Relaxed surfaces of PbAl3Pt2GaO11 (P63mc)

Miller indices refer to the conventional cell with roughly a = 5.7 Å, c = 13.2 Å. A slab's termination, or an adsorbate's site, needn't be the most stable one. Unless it was free, the lattice is the bulk crystal's, which may come from another functional.

A (0001) slab (6 Al, 2 Ga, 22 O, 2 Pb and 4 Pt atoms), relaxed in r2SCAN with the first 14 atoms held:
36
Lattice="5.7239 0 0 -2.8619 4.957 0 0 0 26.6849" pbc="T T F"
Al -1.387 2.504 10.855
Al 1.387 2.504 10.855
Al 0 4.907 10.855
O 0 3.305 11.794
O 1.545 0.892 11.894
O 4.179 0.892 11.894
O 2.862 3.173 11.894
Pt 0 0 12.794
Pb 2.862 1.652 13.89
O 0 1.521 14.2
O -1.545 4.196 14.2
O 1.545 4.196 14.2
Ga 0 3.305 14.65
Pt 0 0 15.578
O 1.362 0.787 7.554
O 4.361 0.787 7.554
O 2.862 3.384 7.554
Pb 0 3.305 7.742
Ga 2.862 1.652 8.107
Pt 0 0 8.737
O 0 1.761 9.769
O -1.337 4.077 9.769
O 1.337 4.077 9.769
O 2.862 1.652 9.977
O 0 3.305 16.536
O 1.479 0.854 16.569
O 4.245 0.854 16.569
O 2.862 3.249 16.569
Al 2.862 0.043 17.56
Al 1.468 2.457 17.56
Al 4.256 2.457 17.56
O 2.862 1.652 18.444
O 0 1.847 18.661
O -1.263 4.034 18.661
O 1.263 4.034 18.661
Pt 0 0 19.098

A (10-10) slab (18 Al, 6 Ga, 66 O, 6 Pb and 12 Pt atoms), relaxed in r2SCAN:
108
Lattice="5.7239 0 0 0 13.3609 0 0 0 30.9434" pbc="T T F"
O 2.862 7.348 7.049
O 0 7.552 7.231
Al 1.502 6.786 7.975
Al 4.222 6.786 7.975
Pb 0 9.562 8.209
O 2.862 5.651 8.696
O 0 5.734 8.788
O 2.862 10.149 9.003
O 1.322 7.87 9.51
O 4.402 7.87 9.51
O 1.442 12.637 9.731
O 4.282 12.637 9.731
O 1.527 3.233 9.766
O 4.197 3.233 9.766
Ga 0 4.289 9.904
Pt 2.862 4.626 10.388
Al 0 6.918 10.42
Pt 2.862 8.754 10.415
Pt 2.862 11.522 10.49
Pt 2.862 1.811 10.638
Al 0 13.202 10.671
O 1.274 5.623 11.147
O 4.45 5.623 11.147
O 1.575 10.084 11.255
O 4.149 10.084 11.255
O 1.273 1.016 11.566
O 4.45 1.016 11.566
O 2.862 3.359 12.03
O 0 7.624 12.093
Ga 0 10.371 12.114
O 2.862 7.608 12.176
O 0 12.264 12.28
O 2.862 12.364 12.325
Pb 0 2.828 12.401
Al 1.392 6.617 12.841
Al 4.332 6.617 12.841
Al 1.491 13.289 13.139
Al 4.232 13.289 13.139
O 0 5.587 13.625
O 2.862 5.604 13.707
Pb 2.862 9.648 13.684
O 0 0.935 13.817
Ga 2.862 3.723 13.839
O 2.862 0.914 13.942
O 0 10.013 13.939
O 1.533 7.668 14.458
O 4.191 7.668 14.458
O 1.315 3.264 14.725
O 4.408 3.264 14.725
O 1.521 12.308 14.717
O 4.202 12.308 14.717
Pt 0 4.67 15.414
Al 2.862 6.648 15.401
Pt 0 8.563 15.37
Pt 0 11.35 15.529
Al 2.862 13.328 15.542
Pt 0 1.882 15.574
O 1.521 5.627 16.227
O 4.202 5.627 16.227
O 1.315 9.944 16.218
O 4.408 9.944 16.218
O 1.533 0.987 16.486
O 4.191 0.987 16.486
O 0 3.333 17.004
O 2.862 7.594 17.001
O 0 7.615 17.126
Ga 2.862 10.404 17.105
O 2.862 12.285 17.236
Pb 2.862 2.968 17.26
O 0 12.268 17.319
Al 1.491 6.609 17.804
Al 4.232 6.609 17.804
Al 1.392 13.297 18.103
Al 4.332 13.297 18.103
Pb 0 9.509 18.542
O 2.862 5.684 18.618
O 0 5.584 18.663
O 2.862 0.928 18.767
Ga 0 3.691 18.83
O 0 0.943 18.851
O 2.862 10.039 18.913
O 1.273 7.696 19.378
O 4.45 7.696 19.378
O 1.575 3.404 19.688
O 4.149 3.404 19.688
O 1.274 12.303 19.796
O 4.45 12.303 19.796
Al 0 6.521 20.272
Pt 2.862 8.492 20.305
Al 0 0.238 20.524
Pt 2.862 2.074 20.529
Pt 2.862 4.841 20.454
Pt 2.862 11.306 20.555
Ga 0 10.97 21.039
O 1.442 5.957 21.212
O 4.282 5.957 21.212
O 1.527 9.914 21.177
O 4.197 9.914 21.177
O 1.322 1.189 21.433
O 4.402 1.189 21.433
O 2.862 3.469 21.94
O 2.862 12.331 22.248
O 0 12.415 22.155
Pb 0 2.881 22.734
Al 1.502 0.106 22.968
Al 4.222 0.106 22.968
O 0 0.872 23.713
O 2.862 0.668 23.894

A (0001) slab (6 Al, 2 Ga, 22 O, 2 Pb and 4 Pt atoms), relaxed in r2SCAN with the first 14 atoms held:
36
Lattice="5.7239 0 0 -2.8619 4.957 0 0 0 26.8525" pbc="T T F"
Pt 0 0 11.107
Pb 2.862 1.652 12.203
O 0 1.521 12.512
O -1.545 4.196 12.512
O 1.545 4.196 12.512
Ga 0 3.305 12.962
Pt 0 0 13.89
O 1.504 0.868 14.837
O 4.22 0.868 14.837
O 2.862 3.22 14.837
O 0 3.305 14.842
Al 2.862 0.05 15.848
Al 1.474 2.453 15.848
Al 4.249 2.453 15.848
Pt 0 0 7.473
O 0 1.82 7.937
O -1.286 4.047 7.937
O 1.286 4.047 7.937
O 2.862 1.652 8.269
Al -1.425 2.482 9.089
Al 1.425 2.482 9.089
Al 0 4.951 9.089
O 0 3.305 9.969
O 1.488 0.859 10.132
O 4.236 0.859 10.132
O 2.862 3.239 10.132
O 2.862 1.652 16.762
O 0 1.783 16.902
O -1.318 4.066 16.902
O 1.318 4.066 16.902
Pt 0 0 17.924
Ga 2.862 1.652 18.654
Pb 0 3.305 18.912
O 1.352 0.781 19.131
O 4.372 0.781 19.131
O 2.862 3.396 19.131

A (10-13) slab (24 Al, 8 Ga, 88 O, 8 Pb and 16 Pt atoms), relaxed in r2SCAN with the first 55 atoms held:
144
Lattice="5.7239 0 0 2.8619 19.9915 0 0 0 27.836" pbc="T T F"
O 1.317 6.127 11.671
O 4.406 6.127 11.671
O 4.407 12.64 11.7
O 7.041 12.64 11.7
Pt 2.862 13.906 11.774
O 4.22 19.44 11.816
O 7.228 19.44 11.816
Al 5.724 0.732 12.021
Al 4.249 10.747 12.004
Al 7.198 10.747 12.004
Ga 5.724 16.374 12.049
O 1.317 2.127 12.164
O 4.407 2.127 12.164
Pt 5.724 7.614 12.188
O 1.504 8.892 12.311
O 4.22 8.892 12.311
O 4.179 15.411 12.311
O 7.268 15.411 12.311
Ga 2.862 5.764 12.602
Pb 5.724 4.028 13.141
O 2.862 10.779 13.238
O 5.724 10.943 13.225
Pt 2.862 2.066 13.43
O 5.724 17.631 13.448
O 2.862 17.69 13.387
O 2.862 4.137 13.459
Al 2.862 8.959 13.61
Al 4.249 18.936 13.627
Al 7.198 18.936 13.627
Pb 5.724 13.409 13.693
O 5.724 0.169 13.791
O 2.862 13.713 13.836
Pt 2.862 15.766 13.844
O 2.862 0.137 13.952
O 2.862 7.021 14
O 5.724 6.954 14.052
O 1.545 2.439 14.984
O 4.179 2.439 14.984
O 1.545 8.953 15.013
O 4.179 8.953 15.013
Pt 5.724 10.218 15.087
O 4.366 15.752 15.128
O 7.082 15.752 15.128
Al 1.387 7.059 15.317
Al 4.336 7.059 15.317
Al 5.724 17.036 15.334
Ga 2.862 12.687 15.362
Pt 2.862 3.926 15.501
O 4.407 18.432 15.477
O 7.041 18.432 15.477
O 1.358 5.205 15.624
O 4.366 5.205 15.624
O 4.406 11.723 15.624
O 7.041 11.723 15.624
Ga 5.724 2.077 15.915
O 5.724 0.975 7.094
O 5.723 14.186 7.58
Pt 5.724 2.714 7.665
O 4.264 16.181 8.34
O 7.182 16.181 8.339
O 1.607 3.216 8.395
O 4.117 3.216 8.396
O 1.598 9.677 8.478
O 4.127 9.677 8.478
Pt 5.724 17.44 8.454
Ga 5.724 0.036 8.745
O 1.519 5.849 8.81
O 4.205 5.849 8.81
Al 4.447 14.393 8.82
Al 7 14.392 8.82
Al 2.862 4.682 8.903
Pt 2.862 11.167 8.878
O 4.318 12.537 9.018
O 7.129 12.537 9.018
O 4.373 19.003 8.99
O 7.074 19.003 8.989
Ga 5.724 9.571 9.283
Pb 2.863 7.9 9.631
O 2.861 14.575 9.831
O 5.724 1.32 10.136
O 2.862 1.397 10.068
Pt 5.724 5.788 10.085
O 5.724 7.839 10.148
O 5.723 14.434 10.121
Pb 2.862 17.048 10.127
Al 5.724 12.585 10.31
Al 1.493 2.608 10.355
Al 4.231 2.608 10.355
O 5.724 3.793 10.511
O 2.862 3.852 10.498
Pt 5.724 19.438 10.498
O 5.724 17.456 10.575
O 2.862 10.574 10.724
O 5.724 10.739 10.746
Pb 2.862 0.26 16.413
O 5.724 7.065 16.529
O 2.862 7.299 16.543
O 5.724 0.386 16.696
O 2.862 13.985 16.757
O 5.724 14.035 16.768
Pt 2.862 18.337 16.753
Al 5.724 5.28 16.925
Al 4.339 15.263 16.93
Al 7.109 15.262 16.93
O 5.724 10.049 17.145
Pt 5.724 12.087 17.108
O 5.724 16.476 17.093
O 5.724 3.366 17.258
O 2.862 16.439 17.299
O 2.862 3.339 17.398
Pb 2.861 9.792 17.674
O 4.164 18.676 18.312
O 7.283 18.677 18.311
O 1.342 5.336 18.359
O 4.382 5.336 18.359
Pt 2.862 6.671 18.398
O 4.205 12.151 18.358
O 7.243 12.151 18.358
Al 2.862 13.396 18.643
Al 1.437 3.423 18.666
Al 4.288 3.423 18.666
Ga 5.724 8.945 18.716
Pt 5.724 0.215 18.761
O 1.404 1.552 18.847
O 4.321 1.552 18.847
O 1.547 8.037 18.947
O 4.176 8.037 18.948
O 4.105 14.839 18.859
O 7.343 14.839 18.858
Ga 5.724 18.293 19.343
Pb 2.861 16.638 19.727
Al 2.862 1.386 19.827
O 5.724 3.682 19.788
O 2.862 3.211 19.882
O 5.724 10.365 19.94
Pt 5.724 14.627 20.025
O 2.862 10.453 20.069
Al 4.286 11.576 20.085
Al 7.162 11.576 20.085
O 5.728 16.666 20.147
Pb 5.724 5.835 20.193
O 2.862 12.837 20.39
O 5.724 19.751 20.438
O 5.723 12.707 20.585

A (10-13) slab (24 Al, 8 Ga, 88 O, 8 Pb and 16 Pt atoms), relaxed in r2SCAN with the first 55 atoms held:
144
Lattice="5.7239 0 0 2.8619 19.9915 0 0 0 27.836" pbc="T T F"
O 1.317 6.127 11.671
O 4.406 6.127 11.671
O 4.407 12.64 11.7
O 7.041 12.64 11.7
Pt 2.862 13.906 11.774
O 4.22 19.44 11.816
O 7.228 19.44 11.816
Al 5.724 0.732 12.021
Al 4.249 10.747 12.004
Al 7.198 10.747 12.004
Ga 5.724 16.374 12.049
O 1.317 2.127 12.164
O 4.407 2.127 12.164
Pt 5.724 7.614 12.188
O 1.504 8.892 12.311
O 4.22 8.892 12.311
O 4.179 15.411 12.311
O 7.268 15.411 12.311
Ga 2.862 5.764 12.602
Pb 5.724 4.028 13.141
O 2.862 10.779 13.238
O 5.724 10.943 13.225
Pt 2.862 2.066 13.43
O 5.724 17.631 13.448
O 2.862 17.69 13.387
O 2.862 4.137 13.459
Al 2.862 8.959 13.61
Al 4.249 18.936 13.627
Al 7.198 18.936 13.627
Pb 5.724 13.409 13.693
O 5.724 0.169 13.791
O 2.862 13.713 13.836
Pt 2.862 15.766 13.844
O 2.862 0.137 13.952
O 2.862 7.021 14
O 5.724 6.954 14.052
O 1.545 2.439 14.984
O 4.179 2.439 14.984
O 1.545 8.953 15.013
O 4.179 8.953 15.013
Pt 5.724 10.218 15.087
O 4.366 15.752 15.128
O 7.082 15.752 15.128
Al 1.387 7.059 15.317
Al 4.336 7.059 15.317
Al 5.724 17.036 15.334
Ga 2.862 12.687 15.362
Pt 2.862 3.926 15.501
O 4.407 18.432 15.477
O 7.041 18.432 15.477
O 1.358 5.205 15.624
O 4.366 5.205 15.624
O 4.406 11.723 15.624
O 7.041 11.723 15.624
Ga 5.724 2.077 15.915
O 5.725 0.988 7.1
O 5.724 14.179 7.578
Pt 5.724 2.729 7.67
O 4.266 16.179 8.342
O 7.182 16.179 8.342
O 1.616 3.215 8.398
O 4.108 3.216 8.398
O 1.597 9.677 8.477
O 4.127 9.677 8.477
Pt 5.724 17.44 8.456
Ga 5.724 0.04 8.744
O 1.52 5.85 8.813
O 4.203 5.85 8.813
Al 4.448 14.393 8.818
Al 7 14.393 8.818
Al 2.862 4.674 8.903
Pt 2.862 11.165 8.879
O 4.316 12.534 9.019
O 7.131 12.534 9.019
O 4.371 19.004 8.99
O 7.077 19.004 8.99
Ga 5.724 9.572 9.284
Pb 2.862 7.893 9.62
O 2.862 14.572 9.829
O 5.724 1.323 10.137
O 2.862 1.397 10.07
Pt 5.724 5.788 10.086
O 5.724 7.84 10.149
O 5.724 14.432 10.119
Pb 2.862 17.053 10.124
Al 5.724 12.586 10.312
Al 1.494 2.608 10.355
Al 4.23 2.608 10.355
O 5.724 3.796 10.51
O 2.862 3.854 10.505
Pt 5.724 19.438 10.498
O 5.724 17.456 10.575
O 2.862 10.572 10.724
O 5.724 10.738 10.747
Pb 2.861 0.261 16.414
O 5.724 7.065 16.528
O 2.862 7.294 16.542
O 5.721 0.388 16.686
O 2.866 13.984 16.757
O 5.724 14.035 16.774
Pt 2.862 18.341 16.753
Al 5.723 5.28 16.925
Al 4.337 15.269 16.941
Al 7.113 15.261 16.922
O 5.726 10.049 17.146
Pt 5.724 12.086 17.108
O 5.727 16.474 17.093
O 5.723 3.367 17.259
O 2.856 16.442 17.301
O 2.864 3.341 17.398
Pb 2.859 9.799 17.689
O 4.181 18.697 18.295
O 7.295 18.673 18.329
O 1.343 5.339 18.358
O 4.381 5.339 18.36
Pt 2.862 6.672 18.398
O 4.203 12.142 18.354
O 7.244 12.147 18.354
Al 2.873 13.392 18.646
Al 1.438 3.425 18.666
Al 4.288 3.421 18.669
Ga 5.722 8.948 18.721
Pt 5.73 0.219 18.767
O 1.407 1.559 18.846
O 4.322 1.553 18.862
O 1.544 8.035 18.947
O 4.178 8.035 18.949
O 4.108 14.843 18.875
O 7.36 14.82 18.857
Ga 5.702 18.312 19.347
Pb 2.732 16.672 19.736
Al 2.859 1.392 19.834
O 5.725 3.687 19.788
O 2.862 3.22 19.884
O 5.719 10.368 19.946
Pt 5.743 14.633 20.007
O 2.855 10.438 20.057
Al 4.273 11.573 20.086
Al 7.159 11.577 20.083
O 5.976 16.674 20.099
Pb 5.724 5.837 20.194
O 2.852 12.825 20.39
O 5.706 19.759 20.451
O 5.705 12.717 20.572

A (10-11) slab (18 Al, 6 Ga, 66 O, 6 Pb and 12 Pt atoms), relaxed in r2SCAN with the first 41 atoms held:
108
Lattice="5.7239 0 0 2.8619 14.2508 0 0 0 28.3605" pbc="T T F"
O 2.862 9.24 11.935
O 5.724 9.274 11.857
O 4.407 11.455 11.856
O 7.041 11.455 11.856
Pt 5.724 0.969 12.301
O 1.545 4.088 12.507
O 4.179 4.088 12.507
Pb 2.862 6.225 12.489
O 5.724 6.469 12.719
Al 2.862 2.787 13.029
Al 4.249 9.921 13.005
Al 7.198 9.921 13.005
O 2.862 13.399 13.248
Pb 5.724 13.063 13.263
O 1.504 1.554 13.444
O 4.22 1.554 13.444
Pt 5.724 4.623 13.657
O 5.724 10.662 13.995
O 4.22 8.421 14.14
O 7.228 8.421 14.14
O 2.862 10.523 14.083
Pt 5.724 7.232 14.625
O 2.862 3.11 14.858
O 1.317 5.676 14.858
O 4.406 5.676 14.858
O 5.724 3.158 15.015
Ga 2.862 13.2 15.076
Al 1.474 1.951 15.282
Al 4.249 1.951 15.282
Al 2.862 9.085 15.258
O 2.862 0.736 15.649
O 5.724 0.712 15.73
O 4.406 12.468 15.756
O 7.041 12.468 15.756
Ga 2.862 5.787 15.851
Pt 5.724 10.886 15.98
O 2.862 7.55 16.505
O 4.179 9.731 16.503
O 7.268 9.731 16.503
O 5.724 7.515 16.582
Pt 5.724 13.496 16.948
O 5.724 10.975 7.3
O 2.862 11.501 7.271
Pb 5.724 8.813 7.717
O 1.518 5.395 7.836
O 4.206 5.395 7.836
Pt 2.862 3.051 8.023
O 2.862 8.07 8.106
Al 4.281 11.544 8.323
Al 7.167 11.544 8.323
O 2.862 1.084 8.503
Al 5.724 4.696 8.5
Pb 5.724 0.869 8.74
O 1.106 3.069 8.746
O 4.618 3.069 8.746
Pt 2.862 6.273 8.974
O 5.724 12.282 9.388
O 2.862 12.371 9.378
O 4.4 10.05 9.454
O 7.048 10.05 9.454
Pt 2.862 8.863 9.95
O 1.566 7.342 10.241
O 4.158 7.342 10.241
Ga 2.862 0.651 10.303
O 2.862 4.712 10.283
O 5.724 4.826 10.288
Al 5.724 10.841 10.617
Al 1.384 3.65 10.697
Al 4.339 3.65 10.697
O 5.724 2.426 10.977
O 4.15 14.233 11.029
O 7.298 14.233 11.029
O 2.862 2.403 11.101
Ga 5.724 7.531 11.174
Pt 2.862 12.624 11.313
Pb 5.724 4.737 17.109
O 1.327 2.382 17.217
O 4.397 2.382 17.217
O 2.862 4.715 17.422
Al 5.724 1.072 17.601
Al 4.345 8.261 17.598
Al 7.103 8.261 17.598
O 5.724 11.672 17.895
O 4.177 14.091 18.035
O 7.271 14.091 18.035
Pt 2.862 2.908 18.438
Pb 2.862 11.539 18.484
O 2.862 8.935 18.609
O 4.429 6.676 18.673
O 7.019 6.676 18.673
O 5.724 8.853 18.676
Pt 2.862 5.678 19.31
O 5.724 1.452 19.539
O 1.573 3.992 19.648
O 4.15 3.992 19.648
Al 1.477 -0.001 19.816
Al 4.247 -0.001 19.816
O 2.862 1.311 19.766
Ga 5.724 3.193 19.83
Ga 5.724 11.221 19.833
Al 5.724 7.54 19.885
O 5.724 13.115 20.217
O 4.11 10.604 20.301
O 7.338 10.604 20.301
O 2.862 13.437 20.363
Pt 2.862 9.044 20.536
O 4.235 7.732 20.942
O 7.212 7.732 20.942
